Relaxed point defects in ZnTi4N3 (P63/mmc)

Each is one defect in a periodic cell, named by the atoms that it adds and removes. Nearby atoms may have rearranged, and its site needn't be the most stable one. Unless it was free, the lattice is the bulk crystal's, which may come from another functional.

One N vacancy (N53Ti72Zn18), relaxed in r2SCAN:
143
Lattice="-8.9784 0 0 4.4892 -7.7755 0 0 0 23.1327" pbc="T T T"
N -2.997 -5.191 0
N 0 -5.184 -0.002
N 2.997 -5.191 0
N -4.489 -2.592 0.002
N -1.492 -2.584 0
N 1.492 -2.584 0
N -5.994 0 0
N -2.984 0 0
Ti -1.505 -6.052 1.243
Ti 1.505 -6.052 1.243
Ti -5.998 -3.463 1.237
Ti -2.98 -3.463 1.237
Ti 0 -3.446 1.243
Ti -4.489 -0.849 1.237
Ti -4.489 -5.981 1.274
Ti -7.424 -0.897 1.274
Ti -1.554 -0.897 1.274
N -2.989 -6.909 2.453
N 0 -6.911 2.468
N 2.989 -6.909 2.453
N -4.489 -4.319 2.47
N -1.496 -4.32 2.468
N 1.496 -4.32 2.468
N -5.985 -1.728 2.47
N -2.994 -1.728 2.47
N 0 -1.732 2.453
Ti 0 0 3.521
Ti -1.5 -7.767 3.59
Ti 1.5 -7.767 3.59
Ti -2.987 -5.191 3.59
Ti 0 -5.184 3.564
Ti 2.987 -5.191 3.59
Ti -4.489 -2.592 3.563
Ti -1.487 -2.593 3.59
Ti 1.487 -2.593 3.59
Zn -4.489 -6.092 5.776
Zn -1.463 -6.028 5.784
Zn 1.463 -6.028 5.784
Zn 0 -3.494 5.784
Zn -5.967 -3.445 5.78
Zn -3.011 -3.445 5.78
Zn -4.489 -0.885 5.78
Zn -7.52 -0.842 5.776
Zn -1.458 -0.842 5.776
Ti -2.993 -5.184 7.979
Ti 0 -5.184 7.996
Ti 2.993 -5.184 7.979
Ti -4.489 -2.592 7.995
Ti -1.497 -2.591 7.979
Ti 1.497 -2.591 7.979
Ti -5.986 0 7.979
Ti -2.992 0 7.979
Ti 0 0 8
N -2.991 -6.91 9.1
N 0 -6.914 9.099
N 2.991 -6.91 9.1
N -4.489 -4.321 9.099
N -1.498 -4.319 9.099
N 1.498 -4.319 9.099
N -5.987 -1.727 9.099
N -2.992 -1.727 9.099
N 0 -1.73 9.1
Ti -4.489 -6.046 10.317
Ti -1.498 -6.048 10.317
Ti 1.498 -6.048 10.317
Ti -5.987 -3.456 10.316
Ti -2.992 -3.456 10.316
Ti 0 -3.454 10.317
Ti -7.48 -0.865 10.317
Ti -4.489 -0.863 10.316
Ti -1.498 -0.865 10.317
N -2.993 -5.183 11.566
N 0 -5.184 11.566
N 2.993 -5.183 11.566
N -4.489 -2.592 11.566
N -1.497 -2.592 11.566
N 1.497 -2.592 11.566
N -5.985 0 11.566
N -2.993 0 11.566
N 0 0 11.566
Ti -2.991 -6.911 12.816
Ti 0 -6.913 12.816
Ti 2.991 -6.911 12.816
Ti -4.489 -4.321 12.816
Ti -1.497 -4.319 12.816
Ti 1.497 -4.319 12.816
Ti -5.987 -1.727 12.816
Ti -2.991 -1.727 12.816
Ti 0 -1.73 12.816
N -4.489 -6.045 14.032
N -1.497 -6.048 14.033
N 1.497 -6.048 14.033
N -5.987 -3.457 14.034
N -2.991 -3.457 14.034
N 0 -3.455 14.033
N -7.48 -0.865 14.032
N -4.489 -0.862 14.034
N -1.498 -0.865 14.032
Ti 0 -5.184 15.137
Ti -4.489 -2.592 15.137
Ti 0 0 15.132
Ti -2.993 -5.184 15.154
Ti 2.993 -5.184 15.154
Ti -1.496 -2.592 15.154
Ti 1.496 -2.592 15.154
Ti -5.986 0 15.154
Ti -2.992 0 15.154
Zn -4.489 -4.281 17.348
Zn -5.952 -1.747 17.348
Zn -3.026 -1.747 17.348
Zn -3.031 -6.934 17.356
Zn 0 -6.89 17.352
Zn 3.031 -6.934 17.356
Zn -1.478 -4.33 17.352
Zn 1.478 -4.33 17.352
Zn 0 -1.684 17.356
Ti -5.977 -5.182 19.543
Ti -3.002 -5.182 19.543
Ti -7.476 -2.585 19.543
Ti -1.502 -2.585 19.543
Ti -5.989 -0.008 19.543
Ti -2.989 -0.008 19.543
Ti 0 -5.184 19.57
Ti -4.489 -2.592 19.569
Ti 0 0 19.612
N -4.489 -6.043 20.679
N -1.496 -6.047 20.663
N 1.496 -6.047 20.663
N -5.985 -3.455 20.665
N -2.993 -3.455 20.665
N 0 -3.457 20.663
N -7.478 -0.866 20.679
N -4.489 -0.865 20.665
N -1.5 -0.866 20.679
Ti -2.935 -6.878 21.858
Ti 0 -6.926 21.896
Ti 2.935 -6.878 21.858
Ti -4.489 -4.329 21.89
Ti -1.509 -4.312 21.896
Ti 1.509 -4.312 21.896
Ti 0 -1.794 21.858
Ti -5.994 -1.723 21.89
Ti -2.985 -1.723 21.89
